Relaxed surfaces of CsTi28B32N8O8 (R-3m)

Miller indices refer to the conventional cell with roughly a = 6.0 Å, c = 74.7 Å. A slab's termination, or an adsorbate's site, needn't be the most stable one. Unless it was free, the lattice is the bulk crystal's, which may come from another functional.

A (11-23) slab (128 B, 4 Cs, 32 N, 32 O and 112 Ti atoms), relaxed in r2SCAN+rVV10 with the first 118 atoms held:
308
Lattice="10.4048 0 0 -1.7341 25.0828 0 0 0 29.1892" pbc="T T F"
Cs 1.734 11.283 12.361
Ti 0.867 23.824 12.361
Ti 6.069 23.824 12.361
B 0.867 0.335 12.554
B 4.335 0.341 12.554
B 6.069 0.335 12.554
B 9.538 0.341 12.554
Ti 2.601 1.941 12.748
Ti 7.804 1.941 12.747
O 3.461 13.838 12.67
O 8.671 13.849 12.671
Ti -0.009 14.825 12.789
Ti 5.202 14.782 12.783
B 0.867 3.542 12.94
B 4.335 3.515 12.937
B 6.069 3.542 12.94
B 9.538 3.515 12.937
N 1.734 15.986 12.929
N 6.932 15.981 12.928
Ti 2.602 5.152 13.136
Ti 7.804 5.152 13.133
Ti 3.47 17.234 13.079
Ti 8.671 17.237 13.08
N 4.333 6.404 13.29
N 9.535 6.405 13.282
B 0 18.844 13.273
B 5.202 18.844 13.273
B 1.734 18.87 13.277
B 6.937 18.871 13.277
Ti 0.863 7.56 13.433
Ti 6.065 7.561 13.418
O 2.597 8.548 13.538
Ti 3.469 20.444 13.466
Ti 8.671 20.444 13.466
O 7.8 8.547 13.551
B 1.734 22.045 13.659
B 6.936 22.044 13.659
B 0 22.05 13.66
B 5.202 22.051 13.66
Ti 3.468 23.644 13.852
Ti 8.671 23.644 13.852
B 1.734 0.161 14.045
B 3.468 0.155 14.045
B 6.937 0.161 14.045
B 8.671 0.155 14.045
Ti 0 1.761 14.238
Ti 5.202 1.761 14.238
O 0.871 13.658 14.154
O 6.073 13.657 14.167
Ti 2.606 14.644 14.287
Ti 7.808 14.646 14.272
B 1.734 3.335 14.428
B 6.937 3.335 14.428
B 3.468 3.362 14.431
B 8.671 3.362 14.431
N -0.865 15.801 14.423
N 4.338 15.802 14.415
Ti 0 4.968 14.625
Ti 5.201 4.972 14.626
Ti 0.866 17.054 14.571
Ti 6.069 17.054 14.569
N 1.739 6.225 14.777
N 6.937 6.219 14.776
B -0.867 18.691 14.767
B 2.601 18.664 14.764
B 4.335 18.691 14.768
B 7.804 18.664 14.764
Ti 3.468 7.424 14.921
Ti 8.679 7.381 14.916
O 0 8.356 15.034
O 5.21 8.368 15.035
Ti 0.867 20.264 14.958
Ti 6.069 20.264 14.957
B -0.867 21.865 15.15
B 2.601 21.87 15.151
B 4.335 21.865 15.15
B 7.804 21.87 15.151
Cs 6.937 10.923 15.343
Ti 0.867 23.464 15.343
Ti 6.069 23.464 15.343
B -0.867 25.058 15.536
B 2.601 25.064 15.536
B 4.335 25.058 15.536
B 7.804 25.064 15.536
Ti 2.601 1.582 15.729
Ti 7.804 1.581 15.73
O 3.468 13.49 15.653
O 8.663 13.478 15.652
Ti 0 14.422 15.765
Ti 5.194 14.465 15.771
B 0.867 3.182 15.922
B 4.335 3.155 15.919
B 6.069 3.182 15.922
B 9.538 3.155 15.919
N 1.729 15.621 15.91
N 6.937 15.626 15.911
Ti 2.602 4.792 16.115
Ti 7.804 4.792 16.118
Ti 3.468 16.878 16.062
Ti 8.672 16.874 16.061
N 4.333 6.045 16.264
N 9.535 6.044 16.272
B 0 18.484 16.255
B 1.734 18.511 16.259
B 5.202 18.484 16.255
B 6.937 18.511 16.259
Ti 0.863 7.202 16.4
Ti 6.065 7.2 16.415
Ti 3.468 20.085 16.448
Ti 8.671 20.084 16.448
O 2.597 8.187 16.533
O 7.8 8.189 16.52
B 0 21.691 16.642
B 1.734 21.685 16.641
B 5.202 21.69 16.642
B 6.937 21.685 16.641
Ti 3.468 23.284 16.834
Ti 8.671 23.284 16.834
O 1.162 14.446 8.175
O 6.381 14.362 8.264
Ti 2.794 15.332 8.571
Ti 7.986 15.35 8.585
N -0.821 16.473 8.57
N 4.384 16.472 8.553
Ti 0.729 17.87 8.707
Ti 5.931 17.881 8.703
B -0.921 19.429 8.817
B 2.587 19.354 8.784
B 4.281 19.431 8.815
B 7.79 19.357 8.783
Ti 0.842 20.999 8.963
Ti 6.044 21.003 8.963
B -0.904 22.6 9.172
B 2.619 22.594 9.174
B 4.298 22.599 9.171
B 7.821 22.594 9.173
Ti 0.865 24.197 9.333
Ti 6.068 24.197 9.333
B 0.847 0.704 9.567
B 4.368 0.702 9.564
B 6.05 0.704 9.567
B 9.57 0.701 9.564
Ti 0.198 15.08 9.587
Ti 5.381 15.116 9.62
Ti 2.621 2.294 9.739
Ti 7.824 2.296 9.739
O 3.595 14.169 9.723
O 8.797 14.158 9.723
Cs 7.171 11.674 9.947
N 1.765 16.386 9.89
N 6.962 16.403 9.894
B 0.877 3.937 9.953
B 4.388 3.854 9.963
B 6.08 3.937 9.953
B 9.59 3.857 9.964
Ti 3.47 17.639 10.067
Ti 8.673 17.641 10.071
Ti 2.734 5.386 10.219
Ti 7.937 5.394 10.225
B -0.018 19.245 10.288
B 5.183 19.246 10.288
B 1.715 19.273 10.274
B 6.917 19.277 10.274
N 4.304 6.77 10.392
N 9.507 6.777 10.404
Ti 3.454 20.822 10.439
Ti 8.656 20.823 10.439
O 7.529 8.836 10.492
O 2.325 8.863 10.556
B -0.005 22.423 10.632
B 1.726 22.422 10.63
B 5.197 22.424 10.631
B 6.928 22.423 10.63
Ti 5.904 7.848 10.676
Ti 0.712 7.86 10.676
Ti 3.466 24.014 10.831
Ti 8.669 24.014 10.83
B 1.738 0.52 11.025
B 3.471 0.52 11.026
B 6.941 0.52 11.025
B 8.673 0.52 11.026
Ti 0.01 2.122 11.219
Ti 5.213 2.122 11.219
O 0.891 14.047 11.192
O 6.096 14.044 11.199
B 1.747 3.662 11.42
B 3.482 3.69 11.438
B 6.95 3.662 11.42
B 8.685 3.692 11.437
Ti 2.632 15.06 11.352
Ti 7.848 15.089 11.366
N -0.859 16.199 11.467
N 4.343 16.187 11.467
Ti -0.001 5.304 11.614
Ti 5.201 5.3 11.613
Ti 0.857 17.422 11.589
Ti 6.058 17.421 11.588
N 1.717 6.543 11.732
N 6.923 6.545 11.734
Ti 3.319 7.832 11.751
Ti 8.515 7.853 11.751
B 2.591 19.034 11.776
B 7.792 19.037 11.777
B -0.877 19.083 11.791
B 4.326 19.081 11.79
O 5.1 8.771 12.049
Ti 0.862 20.637 11.978
Ti 6.064 20.638 11.978
O -0.1 8.783 12.053
B -0.867 22.239 12.151
B 2.593 22.234 12.151
B 4.336 22.239 12.151
B 7.795 22.234 12.151
B 0 24.87 17.045
B 1.742 24.875 17.045
B 5.202 24.87 17.045
B 6.945 24.875 17.045
O 6.176 13.247 17.124
O 0.974 13.251 17.143
Ti 0.005 1.388 17.218
Ti 5.207 1.388 17.218
B 1.743 2.943 17.404
B 6.946 2.945 17.404
B 3.479 2.992 17.419
B 8.682 2.993 17.419
Ti 2.758 14.196 17.433
Ti 7.969 14.154 17.47
N -0.848 15.469 17.46
N 4.357 15.475 17.471
Ti 0.011 4.605 17.606
Ti 5.215 4.604 17.607
Ti 0.869 16.721 17.582
Ti 6.071 16.71 17.584
N 1.732 5.826 17.724
N 6.94 5.837 17.721
Ti 3.445 6.952 17.843
Ti 8.641 7.006 17.836
B 2.587 18.333 17.758
B 7.79 18.33 17.757
B -0.881 18.359 17.775
B 4.322 18.361 17.776
O -0.003 7.979 18.009
O 5.174 7.964 18.006
Ti 0.856 19.903 17.977
Ti 6.059 19.902 17.978
Cs 1.975 10.529 18.148
B -0.871 21.505 18.171
B 2.598 21.505 18.17
B 4.331 21.505 18.171
B 7.801 21.505 18.17
Ti 0.869 23.094 18.366
Ti 6.071 23.094 18.366
Ti 5.354 14.128 18.515
Ti 0.161 14.168 18.527
O 3.719 13.153 18.638
B -0.862 24.685 18.564
B 2.61 24.687 18.567
B 4.341 24.686 18.564
B 7.812 24.687 18.566
O 8.958 13.187 18.686
Ti 2.616 1.203 18.756
Ti 7.818 1.205 18.756
N 6.958 15.233 18.791
N 1.766 15.256 18.799
B 0.885 2.782 18.907
B 4.354 2.754 18.922
B 6.088 2.784 18.907
B 9.556 2.754 18.922
Ti 3.334 16.635 18.977
Ti 8.532 16.628 18.974
Ti 2.597 4.385 19.125
Ti 7.801 4.394 19.122
B -0.011 18.086 19.242
B 5.193 18.089 19.241
B 1.681 18.169 19.231
B 6.884 18.165 19.23
N 4.31 5.637 19.303
N 9.502 5.642 19.301
O 2.471 7.861 19.477
O 7.678 7.854 19.475
Ti 3.447 19.729 19.457
Ti 8.65 19.727 19.456
Ti 0.666 6.93 19.609
Ti 5.871 6.968 19.61
B 0.02 21.32 19.628
B 1.702 21.324 19.631
B 5.222 21.321 19.628
B 6.904 21.324 19.631
Ti 3.47 22.911 19.863
Ti 8.672 22.911 19.863
B 0.037 24.509 20.023
B 1.716 24.514 20.022
B 5.239 24.509 20.023
B 6.918 24.515 20.022
Ti 0.026 1.027 20.232
Ti 5.23 1.028 20.233
B 1.787 2.595 20.379
B 6.99 2.599 20.377
B 3.482 2.671 20.41
B 8.682 2.674 20.41
Ti 0.139 4.151 20.491
Ti 5.345 4.161 20.488
N 1.687 5.545 20.629
N 6.885 5.559 20.622
Ti 3.273 6.681 20.623
Ti 8.475 6.692 20.623
O -0.294 7.57 21.019
O 4.896 7.575 21.022

A (11-20) slab (128 B, 4 Cs, 32 N, 32 O and 112 Ti atoms), relaxed in r2SCAN+rVV10 with the first 154 atoms held:
308
Lattice="10.4048 0 0 3.4683 24.9023 0 0 0 26.9001" pbc="T T F"
Ti 2.601 0 11.201
Ti 7.804 0 11.201
B 0.867 1.605 11.201
B 4.335 1.611 11.201
B 6.069 1.605 11.201
B 9.538 1.611 11.201
Ti 2.601 3.223 11.201
Ti 7.804 3.223 11.201
B 0.867 4.835 11.201
B 4.335 4.808 11.201
B 6.069 4.835 11.201
B 9.538 4.808 11.201
Ti 2.602 6.457 11.2
Ti 7.804 6.457 11.202
N 4.333 7.719 11.197
N 9.535 7.719 11.205
Ti 6.065 8.883 11.209
Ti 11.267 8.883 11.194
O 2.597 9.878 11.208
O 7.8 9.878 11.194
O 6.073 15.025 11.194
O 11.276 15.025 11.208
Ti 2.606 16.019 11.194
Ti 7.808 16.019 11.209
N 4.338 17.184 11.205
N 9.54 17.184 11.197
Ti 6.069 18.445 11.202
Ti 11.271 18.445 11.2
B 4.335 20.094 11.201
B 7.804 20.067 11.201
B 9.538 20.094 11.201
B 13.006 20.067 11.201
Ti 6.069 21.679 11.201
Ti 11.272 21.679 11.201
B 4.335 23.291 11.201
B 7.804 23.297 11.201
B 9.538 23.291 11.201
B 13.006 23.297 11.201
Ti 0 0 12.703
Ti 5.202 0 12.703
B 1.734 1.611 12.703
B 3.468 1.605 12.703
B 6.937 1.611 12.703
B 8.671 1.605 12.703
Ti 5.202 3.223 12.703
Ti 10.404 3.223 12.703
B 1.734 4.808 12.703
B 3.468 4.835 12.703
B 6.936 4.808 12.703
B 8.671 4.835 12.703
Ti 5.202 6.453 12.703
Ti 10.403 6.457 12.703
N 1.734 7.714 12.703
N 6.941 7.719 12.703
Ti 3.477 8.883 12.703
Ti 8.671 8.927 12.703
O 5.202 9.866 12.703
O 10.412 9.878 12.703
Cs 1.734 12.451 12.703
O 3.461 15.025 12.703
O 8.671 15.037 12.703
Ti 5.202 15.976 12.703
Ti 10.396 16.019 12.703
N 6.932 17.184 12.703
N 12.139 17.189 12.703
Ti 3.47 18.445 12.703
Ti 8.671 18.449 12.703
B 5.202 20.067 12.703
B 6.937 20.094 12.703
B 10.405 20.067 12.703
B 12.139 20.094 12.703
Ti 3.469 21.679 12.703
Ti 8.671 21.679 12.703
B 5.202 23.297 12.703
B 6.936 23.291 12.703
B 10.405 23.297 12.703
B 12.139 23.291 12.703
Ti 2.601 0 14.205
Ti 7.804 0 14.205
B 0.867 1.605 14.205
B 4.335 1.611 14.205
B 6.069 1.605 14.205
B 9.538 1.611 14.205
Ti 2.601 3.223 14.205
Ti 7.804 3.223 14.204
B 0.867 4.835 14.205
B 4.335 4.808 14.205
B 6.069 4.835 14.205
B 9.538 4.808 14.205
Ti 2.602 6.457 14.206
Ti 7.804 6.457 14.203
N 4.333 7.719 14.209
N 9.535 7.719 14.201
Ti 6.065 8.883 14.197
Ti 11.267 8.883 14.212
O 2.597 9.878 14.198
O 7.8 9.878 14.211
O 6.073 15.025 14.211
O 11.276 15.025 14.198
Ti 2.606 16.019 14.212
Ti 7.808 16.019 14.197
N 4.338 17.184 14.201
N 9.54 17.184 14.209
Ti 6.069 18.445 14.203
Ti 11.271 18.445 14.206
B 4.335 20.094 14.205
B 7.804 20.067 14.205
B 9.538 20.094 14.205
B 13.006 20.067 14.205
Ti 6.069 21.679 14.204
Ti 11.272 21.679 14.205
B 4.335 23.291 14.205
B 7.804 23.297 14.205
B 9.538 23.291 14.205
B 13.006 23.297 14.205
Ti 0 0 15.706
Ti 5.202 0 15.706
B 1.734 1.611 15.706
B 3.468 1.605 15.706
B 6.937 1.611 15.706
B 8.671 1.605 15.706
Ti 5.202 3.223 15.706
Ti 10.405 3.223 15.706
B 1.734 4.808 15.706
B 3.468 4.835 15.706
B 6.937 4.808 15.706
B 8.671 4.835 15.706
Ti 5.201 6.457 15.706
Ti 10.405 6.453 15.706
N 1.739 7.719 15.706
N 6.937 7.714 15.706
Ti 3.468 8.927 15.706
Ti 8.679 8.883 15.706
O 5.21 9.878 15.706
O 10.405 9.866 15.706
Cs 6.937 12.451 15.706
O 3.468 15.037 15.706
O 8.663 15.025 15.706
Ti 5.194 16.019 15.706
Ti 10.405 15.976 15.706
N 6.937 17.189 15.706
N 12.134 17.184 15.706
Ti 3.468 18.449 15.706
Ti 8.672 18.445 15.706
B 5.202 20.067 15.706
B 6.937 20.094 15.706
B 10.405 20.067 15.706
B 12.139 20.094 15.706
Ti 3.468 21.679 15.706
Ti 8.671 21.679 15.706
B 5.202 23.297 15.706
B 6.937 23.291 15.706
B 10.405 23.297 15.706
B 12.139 23.291 15.706
O 2.328 9.806 8.149
O 11.545 15.096 8.149
Ti 2.601 0 8.156
Ti 7.804 0 8.156
B 0.847 1.61 8.194
B 4.369 1.605 8.192
B 6.049 1.61 8.194
B 9.572 1.606 8.191
Ti 2.624 3.218 8.173
Ti 7.826 3.215 8.173
B 4.387 4.796 8.211
B 9.59 4.792 8.208
B 0.878 4.873 8.19
B 6.078 4.873 8.188
O 7.521 9.853 8.214
O 6.352 15.049 8.214
B 7.795 20.03 8.188
B 12.995 20.03 8.19
B 4.283 20.11 8.208
B 9.486 20.106 8.211
Ti 6.047 21.688 8.173
Ti 11.249 21.684 8.173
B 4.301 23.297 8.191
B 7.824 23.292 8.194
B 9.504 23.297 8.192
B 13.026 23.292 8.194
Ti 7.94 6.346 8.278
Ti 2.739 6.363 8.285
N 4.3 7.758 8.307
N 9.506 7.753 8.287
N 4.367 17.15 8.287
N 9.573 17.144 8.307
Ti 11.134 18.539 8.285
Ti 5.933 18.556 8.278
Ti 5.907 8.867 8.434
Ti 11.102 8.886 8.425
Ti 2.771 16.016 8.425
Ti 7.966 16.035 8.434
Ti 3.298 9.027 9.486
Ti 8.516 8.967 9.5
Ti 5.357 15.935 9.5
Ti 10.575 15.876 9.486
N 1.714 7.695 9.633
N 6.917 7.678 9.635
N 6.956 17.224 9.635
N 12.159 17.207 9.633
Ti 0 0 9.664
Ti 5.202 0 9.664
B 1.739 1.606 9.661
B 3.472 1.605 9.663
B 6.941 1.605 9.661
B 8.674 1.604 9.663
Ti 5.213 3.22 9.66
Ti 10.415 3.22 9.66
B 1.748 4.779 9.677
B 3.482 4.809 9.691
B 6.95 4.776 9.676
B 8.684 4.806 9.691
Ti 5.198 6.434 9.671
Ti 10.402 6.431 9.665
O 5.109 9.932 9.708
O 10.298 9.915 9.71
O 3.575 14.988 9.71
O 8.764 14.97 9.708
Ti 3.471 18.471 9.665
Ti 8.675 18.468 9.671
B 5.189 20.096 9.691
B 6.923 20.126 9.676
B 10.391 20.093 9.691
B 12.125 20.123 9.677
Ti 3.458 21.682 9.66
Ti 8.66 21.682 9.66
B 5.199 23.298 9.663
B 6.932 23.297 9.661
B 10.401 23.297 9.663
B 12.134 23.297 9.661
Cs 6.937 12.451 9.941
Ti 2.601 0 17.243
Ti 7.804 0 17.243
B 0.871 1.603 17.245
B 4.34 1.604 17.246
B 6.073 1.604 17.245
B 9.542 1.604 17.246
Ti 2.613 3.218 17.246
Ti 7.814 3.219 17.247
B 0.881 4.803 17.217
B 4.35 4.774 17.231
B 6.084 4.806 17.216
B 9.551 4.773 17.23
Ti 2.6 6.421 17.235
Ti 7.803 6.437 17.24
O 2.498 9.917 17.213
O 7.696 9.934 17.198
O 6.177 14.968 17.198
O 11.375 14.985 17.213
Ti 6.07 18.466 17.24
Ti 11.273 18.481 17.235
B 4.322 20.13 17.23
B 7.789 20.096 17.216
B 9.523 20.128 17.231
B 12.992 20.1 17.217
Ti 6.059 21.683 17.247
Ti 11.26 21.684 17.246
B 4.331 23.298 17.246
B 7.8 23.298 17.245
B 9.533 23.298 17.246
B 13.002 23.299 17.245
N 4.32 7.679 17.261
N 9.516 7.674 17.275
N 4.357 17.228 17.275
N 9.553 17.224 17.261
Ti 11.116 8.939 17.384
Ti 5.908 8.983 17.429
Ti 7.965 15.919 17.429
Ti 2.757 15.963 17.384
Cs 1.734 12.451 18.399
Ti 3.312 8.83 18.478
Ti 8.526 8.893 18.468
Ti 5.347 16.009 18.468
Ti 10.561 16.072 18.478
Ti 5.343 6.349 18.628
Ti 10.539 6.34 18.63
N 1.703 7.728 18.622
N 6.918 7.762 18.616
N 6.955 17.141 18.616
N 12.17 17.174 18.622
Ti 3.334 18.562 18.63
Ti 8.53 18.553 18.628
B 1.768 1.605 18.717
B 3.449 1.61 18.714
B 6.97 1.605 18.716
B 8.651 1.609 18.714
Ti 5.225 3.213 18.735
Ti 10.426 3.212 18.735
B 1.787 4.788 18.7
B 6.989 4.793 18.699
B 3.481 4.87 18.719
B 8.68 4.867 18.718
O 10.163 9.852 18.701
O 3.71 15.051 18.701
B 5.193 20.036 18.718
B 10.392 20.033 18.719
B 6.884 20.109 18.699
B 12.086 20.114 18.7
Ti 3.447 21.691 18.735
Ti 8.648 21.689 18.735
B 5.222 23.293 18.714
B 6.903 23.298 18.716
B 10.424 23.292 18.714
B 12.105 23.297 18.717
Ti 0 0 18.751
Ti 5.202 0 18.751
O 4.908 9.811 18.752
O 8.965 15.091 18.752
